Relaxed crystal structures

Rh3RuO8 (Immm), relaxed in r2SCAN:
{"group": "Immm", "cell": {"a": 6.184, "b": 6.337, "c": 6.357}, "sites": [["Rh", "2a", 0, 0, 0], ["Rh", "4f", 0.2498, 0.5, 0], ["Ru", "2b", 0, 0.5, 0.5], ["O", "4g", 0, 0.3062, 0], ["O", "4h", 0, 0.1981, 0.5], ["O", "8m", 0.2531, 0, 0.1916]]}

PdRuO2 (P21/m), relaxed in r2SCAN:
{"group": "P2_1/m", "cell": {"a": 4.809, "b": 3.109, "c": 6.455, "beta": 103.56}, "sites": [["Pd", "2e", 0.2482, 0.25, 0.4916], ["Ru", "2e", 0.7354, 0.25, 0.0026], ["O", "2e", 0.152, 0.25, 0.1689], ["O", "2e", 0.3381, 0.25, 0.8109]]}

PdRuO2 (C2/m), no spin, relaxed in r2SCAN:
{"group": "C2/m", "cell": {"a": 4.642, "b": 3.11, "c": 6.505, "beta": 102.13}, "sites": [["Pd", "2a", 0, 0, 0], ["Ru", "2d", 0, 0.5, 0.5], ["O", "4i", 0.0881, 0, 0.3166]]}

RuOs3O8 (Immm), relaxed in r2SCAN:
{"group": "Immm", "cell": {"a": 6.338, "b": 6.35, "c": 6.326}, "sites": [["Os", "2a", 0, 0, 0], ["Os", "4f", 0.2509, 0.5, 0], ["Ru", "2b", 0, 0.5, 0.5], ["O", "4g", 0, 0.3065, 0], ["O", "4h", 0, 0.1895, 0.5], ["O", "8m", 0.2466, 0, 0.1955]]}
